Relaxed structures: R-3 ZnPtF6(01-12) on P-3m1 MgCl2(0001)

4 cells of ZnPtF6(01-12) on 9 of MgCl2(0001), with [4-3-11] along [11-20]; the film is strained by +0.7% and −3.9% in the plane and +1.6% along its normal. The learned potential PET-MAD placed the film on the substrate, for up to three pairs of terminations. DFT then relaxed up to 6 Å on each side of the interface, with the rest of the substrate held and the rest of the film rigid, and the same atoms of each slab alone.

The interface (72 Cl, 120 F, 36 Mg, 20 Pt and 20 Zn atoms), relaxed in r2SCAN+rVV10:
268
Lattice="10.8443 0 0 -5.4222 9.3914 0 0 0 56" pbc="T T F"
Cl 1.804 1.04 7.57
Cl 5.419 1.04 7.57
Cl 9.033 1.04 7.57
Cl -0.004 4.17 7.57
Cl 3.611 4.17 7.57
Cl 7.226 4.17 7.57
Cl -1.811 7.301 7.57
Cl 1.804 7.301 7.57
Cl 5.419 7.301 7.57
Mg 1.801 3.126 8.948
Mg 5.416 3.126 8.948
Mg 9.03 3.126 8.948
Mg -0.006 6.256 8.948
Mg 3.608 6.256 8.948
Mg 7.223 6.256 8.948
Mg -1.814 9.387 8.948
Mg 1.801 9.387 8.948
Mg 5.416 9.387 8.948
Cl -0.005 2.082 10.313
Cl 3.61 2.082 10.313
Cl 7.225 2.082 10.313
Cl -1.812 5.213 10.313
Cl 1.803 5.213 10.313
Cl 5.417 5.213 10.313
Cl -3.62 8.343 10.313
Cl -0.005 8.343 10.313
Cl 3.61 8.343 10.313
Cl 1.807 1.044 13.406
Cl 5.422 1.044 13.406
Cl 9.037 1.044 13.406
Cl 0 4.174 13.406
Cl 3.615 4.174 13.406
Cl 7.229 4.174 13.406
Cl -1.807 7.304 13.406
Cl 1.807 7.304 13.406
Cl 5.422 7.304 13.406
Mg 0 0 14.772
Mg 3.615 0 14.772
Mg 7.229 0 14.772
Mg -1.807 3.131 14.772
Mg 1.807 3.131 14.772
Mg 5.422 3.131 14.772
Mg -3.615 6.261 14.772
Mg 0 6.261 14.772
Mg 3.615 6.261 14.772
Cl 0 2.087 16.138
Cl 3.615 2.087 16.138
Cl 7.229 2.087 16.138
Cl -1.807 5.218 16.138
Cl 1.807 5.218 16.138
Cl 5.422 5.218 16.138
Cl -3.615 8.348 16.138
Cl 0 8.348 16.138
Cl 3.615 8.348 16.138
Cl 1.807 1.044 19.251
Cl 5.422 1.044 19.251
Cl 9.037 1.044 19.251
Cl 0 4.174 19.251
Cl 3.615 4.174 19.251
Cl 7.229 4.174 19.251
Cl -1.807 7.304 19.251
Cl 1.807 7.304 19.251
Cl 5.422 7.304 19.251
Mg 0 0 20.617
Mg 3.615 0 20.617
Mg 7.229 0 20.617
Mg -1.807 3.131 20.617
Mg 1.807 3.131 20.617
Mg 5.422 3.131 20.617
Mg -3.615 6.261 20.617
Mg 0 6.261 20.617
Mg 3.615 6.261 20.617
Cl 0 2.087 21.983
Cl 3.615 2.087 21.983
Cl 7.229 2.087 21.983
Cl -1.807 5.218 21.983
Cl 1.807 5.218 21.983
Cl 5.422 5.218 21.983
Cl -3.615 8.348 21.983
Cl 0 8.348 21.983
Cl 3.615 8.348 21.983
Cl 5.452 1.051 25.008
Cl 3.621 4.181 25.016
Cl 1.787 7.29 25.037
Cl 5.467 7.319 25.042
Cl 1.811 1.047 25.062
Cl 9.072 1.072 25.054
Cl 0.016 4.187 25.096
Cl 7.275 4.193 25.061
Cl -1.787 7.301 25.084
Mg 0.014 0.003 26.44
Mg 3.639 0.011 26.4
Mg 7.247 0.012 26.377
Mg 1.829 3.138 26.435
Mg 5.46 3.148 26.375
Mg 3.628 6.26 26.363
Mg -1.783 3.139 26.466
Mg -3.598 6.272 26.455
Mg 0.017 6.269 26.49
Cl 3.681 2.106 27.715
Cl 3.603 8.322 27.717
Cl 0.026 2.086 27.838
Cl 7.244 2.082 27.791
Cl -1.797 5.225 27.845
Cl 1.851 5.216 27.82
Cl 5.412 5.232 27.765
Cl -3.594 8.365 27.831
Cl 0.024 8.399 27.789
F 6.923 4.357 30.244
F 0.093 6.718 30.227
F 2.772 2.069 30.288
F 4.213 9.184 30.333
F -0.257 4.267 31.327
F 3.835 6.653 31.346
F 0.458 1.552 31.424
F 6.541 1.925 31.35
F 4.539 3.906 31.35
F -2.255 6.247 31.372
F 1.835 8.613 31.384
F -2.968 8.988 31.362
Pt -0.4 6.114 31.949
Pt 2.308 1.439 32.003
Pt 6.386 3.775 31.96
Pt 3.678 8.49 32.007
Zn 5.792 0.277 32.143
Zn 3.101 4.983 32.129
Zn -3.693 7.331 32.146
Zn -0.994 2.628 32.151
F 4.179 1.321 32.531
F 8.239 3.664 32.538
F 6.205 5.633 32.524
F 1.466 5.998 32.489
F -0.567 7.97 32.526
F 8.918 0.939 32.614
F 2.151 3.294 32.579
F 5.532 8.36 32.578
F 1.821 0.773 33.816
F 5.87 3.152 33.781
F -0.891 5.483 33.775
F 3.153 7.8 33.797
F 6.577 0.41 33.937
F -0.196 2.763 33.941
F 3.869 5.105 33.933
F -2.903 7.447 33.936
F 8.225 2.249 35.048
F 1.449 4.598 35.044
F 5.515 6.939 35.048
F -1.261 9.289 35.044
F 10.238 0.318 35.085
F 3.467 2.668 35.083
F 7.531 5.016 35.079
F 0.749 7.364 35.079
Zn 6.646 3.326 35.635
Zn -0.131 5.672 35.634
Zn 3.938 8.019 35.642
Zn 2.588 0.979 35.652
Pt -0.791 2.156 35.688
Pt 3.276 4.504 35.685
Pt -3.501 6.851 35.687
Pt 0.565 9.199 35.687
F 5.813 1.641 36.274
F 1.035 2.063 36.295
F -0.965 3.989 36.274
F 5.101 4.41 36.295
F 3.102 6.337 36.274
F -1.677 6.758 36.295
F -3.676 8.685 36.274
F 2.39 9.106 36.295
F 3.376 1.138 37.535
F 9.507 1.595 37.455
F 7.442 3.486 37.535
F 2.729 3.943 37.455
F 0.665 5.833 37.535
F 6.796 6.291 37.455
F 4.731 8.181 37.535
F 0.018 8.639 37.455
F 1.008 0.67 38.687
F 7.068 1.084 38.715
F 5.074 3.018 38.687
F 0.29 3.432 38.715
F -1.703 5.366 38.687
F 4.357 5.78 38.715
F 2.364 7.714 38.687
F -2.421 8.128 38.715
Pt 2.833 0.569 39.325
Zn -0.555 1.742 39.328
Pt 6.9 2.917 39.325
Zn 3.511 4.09 39.328
Pt 0.122 5.264 39.325
Zn -3.266 6.438 39.328
Pt 4.189 7.612 39.325
Zn 0.8 8.785 39.328
F 9.442 0.051 39.934
F 2.664 2.399 39.934
F 6.731 4.747 39.934
F -0.047 7.094 39.934
F 4.664 0.472 39.955
F 8.73 2.82 39.955
F 1.953 5.168 39.955
F 6.019 7.516 39.955
F 2.292 0.005 41.116
F 6.358 2.353 41.116
F -0.419 4.701 41.116
F 3.647 7.049 41.116
F 0.227 1.895 41.196
F 4.294 4.243 41.196
F -2.484 6.591 41.196
F 1.583 8.939 41.196
F 8.704 1.428 42.347
F 1.926 3.776 42.347
F 5.993 6.124 42.347
F -0.785 8.472 42.347
F 3.919 1.842 42.376
F 7.986 4.189 42.376
F 1.208 6.537 42.376
F 5.275 8.885 42.376
Zn 3.089 0.157 43.015
Pt -0.317 1.328 42.966
Zn 7.156 2.505 43.015
Pt 3.75 3.676 42.966
Zn 0.378 4.853 43.015
Pt -3.028 6.024 42.966
Zn 4.445 7.201 43.015
Pt 1.039 8.372 42.966
F 6.279 0.816 43.581
F 1.513 1.235 43.614
F -0.499 3.164 43.581
F 5.579 3.583 43.614
F 3.568 5.512 43.581
F -1.198 5.931 43.614
F -3.21 7.86 43.581
F 2.868 8.279 43.614
F 9.932 0.717 44.718
F 3.155 3.064 44.718
F 7.221 5.412 44.718
F 0.443 7.76 44.718
F 3.869 0.338 44.878
F 7.936 2.686 44.878
F 1.158 5.034 44.878
F 5.224 7.382 44.878
F 7.605 0.199 46.117
F 5.565 2.168 46.132
F 0.828 2.547 46.117
F -1.212 4.516 46.132
F 4.894 4.894 46.117
F 2.854 6.864 46.132
F -1.884 7.242 46.117
F -3.923 9.212 46.132
Zn -0.128 0.854 46.51
Zn 3.939 3.202 46.51
Zn -2.839 5.55 46.51
Zn 1.228 7.898 46.51
Pt 7.422 2.052 46.7
Pt 0.644 4.4 46.7
Pt 4.711 6.748 46.7
Pt -2.067 9.096 46.7
F 3.194 1.554 47.309
F 9.276 1.935 47.286
F 7.26 3.902 47.309
F 2.498 4.282 47.286
F 0.483 6.25 47.309
F 6.565 6.63 47.286
F 4.549 8.598 47.309
F -0.213 8.978 47.286
F 6.919 1.465 48.423
F 0.142 3.813 48.423
F 4.208 6.161 48.423
F -2.569 8.509 48.423

The strained slab of R-3 ZnPtF6(01-12) alone (120 F, 20 Pt and 20 Zn atoms), relaxed in r2SCAN+rVV10:
160
Lattice="10.8443 0 0 -5.4222 9.3914 0 0 0 32" pbc="T T F"
F 2.823 2.018 6.91
F 6.89 4.367 6.91
F 0.112 6.714 6.911
F 4.178 9.061 6.911
F 6.553 1.917 8.018
F -0.224 4.265 8.018
F 3.842 6.613 8.019
F -2.936 8.961 8.019
F 0.476 1.537 8.052
F 4.543 3.886 8.053
F -2.234 6.233 8.053
F 1.832 8.58 8.052
Pt 2.331 1.418 8.633
Pt 6.398 3.766 8.633
Pt -0.38 6.113 8.633
Pt 3.686 8.461 8.634
Zn 5.814 0.27 8.817
Zn -0.963 2.618 8.818
Zn 3.103 4.966 8.818
Zn -3.674 7.313 8.818
F 8.933 0.925 9.212
F 4.193 1.306 9.188
F 2.155 3.273 9.212
F 8.261 3.655 9.188
F 6.221 5.62 9.211
F 1.483 6.002 9.188
F -0.556 7.968 9.211
F 5.549 8.349 9.188
F 1.836 0.783 10.459
F 5.903 3.132 10.459
F -0.875 5.478 10.459
F 3.19 7.826 10.459
F 6.596 0.4 10.613
F -0.181 2.749 10.613
F 3.886 5.097 10.614
F -2.892 7.444 10.613
F 8.246 2.237 11.72
F 1.468 4.585 11.72
F 5.535 6.933 11.72
F -1.243 9.281 11.721
F 10.26 0.309 11.756
F 3.483 2.657 11.756
F 7.55 5.005 11.756
F 0.772 7.353 11.756
Zn 2.599 0.966 12.309
Zn 6.666 3.314 12.309
Zn -0.112 5.661 12.309
Zn 3.955 8.009 12.309
Pt -0.772 2.144 12.362
Pt 3.295 4.492 12.362
Pt -3.483 6.84 12.362
Pt 0.584 9.188 12.362
F 5.832 1.629 12.95
F -0.946 3.977 12.95
F 3.121 6.324 12.95
F -3.657 8.672 12.95
F 1.054 2.05 12.97
F 5.121 4.398 12.97
F -1.657 6.746 12.97
F 2.409 9.094 12.97
F 9.526 1.583 14.131
F 2.749 3.931 14.131
F 6.815 6.279 14.131
F 0.037 8.627 14.131
F 3.395 1.125 14.211
F 7.462 3.473 14.211
F 0.684 5.821 14.211
F 4.751 8.169 14.211
F 1.027 0.658 15.362
F 7.087 1.072 15.391
F 5.094 3.006 15.362
F 0.309 3.42 15.391
F -1.684 5.354 15.362
F 4.376 5.768 15.391
F 2.383 7.702 15.362
F -2.402 8.115 15.391
Pt 2.853 0.556 16.001
Zn -0.536 1.73 16.003
Pt 6.919 2.904 16.001
Zn 3.531 4.077 16.003
Pt 0.142 5.252 16.001
Zn -3.247 6.425 16.003
Pt 4.208 7.6 16.001
Zn 0.82 8.773 16.003
F 9.461 0.039 16.61
F 4.683 0.46 16.631
F 2.683 2.386 16.61
F 8.75 2.808 16.631
F 6.75 4.734 16.61
F 1.972 5.156 16.631
F -0.028 7.082 16.61
F 6.039 7.504 16.631
F 6.378 2.341 17.791
F -0.4 4.689 17.791
F 3.667 7.036 17.791
F -3.111 9.384 17.791
F 0.247 1.883 17.871
F 4.313 4.231 17.871
F -2.465 6.579 17.871
F 1.602 8.927 17.871
F 8.723 1.416 19.023
F 1.945 3.764 19.023
F 6.012 6.111 19.023
F -0.766 8.459 19.023
F 3.939 1.829 19.051
F 8.005 4.177 19.051
F 1.228 6.525 19.051
F 5.294 8.873 19.051
Pt -0.298 1.316 19.642
Pt 3.769 3.664 19.642
Pt -3.009 6.012 19.642
Pt 1.058 8.36 19.642
Zn 3.109 0.145 19.691
Zn 7.175 2.493 19.691
Zn 0.398 4.841 19.691
Zn 4.464 7.189 19.691
F 6.298 0.804 20.256
F 1.532 1.223 20.29
F -0.479 3.152 20.256
F 5.599 3.571 20.29
F 3.587 5.5 20.256
F -1.179 5.919 20.29
F -3.19 7.848 20.256
F 2.888 8.267 20.29
F 9.952 0.705 21.394
F 3.174 3.052 21.394
F 7.241 5.4 21.394
F 0.463 7.748 21.394
F 3.888 0.326 21.554
F 7.955 2.674 21.554
F 1.177 5.022 21.554
F 5.244 7.37 21.554
F 7.625 0.187 22.792
F 5.585 2.156 22.808
F 0.847 2.534 22.792
F -1.193 4.504 22.808
F 4.913 4.882 22.792
F 2.874 6.852 22.808
F -1.864 7.23 22.792
F -3.904 9.2 22.808
Zn -0.109 0.842 23.185
Zn 3.958 3.19 23.185
Zn -2.82 5.538 23.185
Zn 1.247 7.886 23.185
Pt 7.441 2.04 23.375
Pt 0.664 4.388 23.375
Pt 4.73 6.736 23.375
Pt -2.047 9.084 23.375
F 3.213 1.542 23.984
F 9.296 1.923 23.962
F 7.28 3.89 23.984
F 2.518 4.27 23.962
F 0.502 6.237 23.984
F 6.584 6.618 23.962
F 4.569 8.585 23.984
F -0.193 8.966 23.962
F 6.939 1.453 25.099
F 0.161 3.801 25.099
F 4.228 6.149 25.099
F -2.55 8.496 25.099
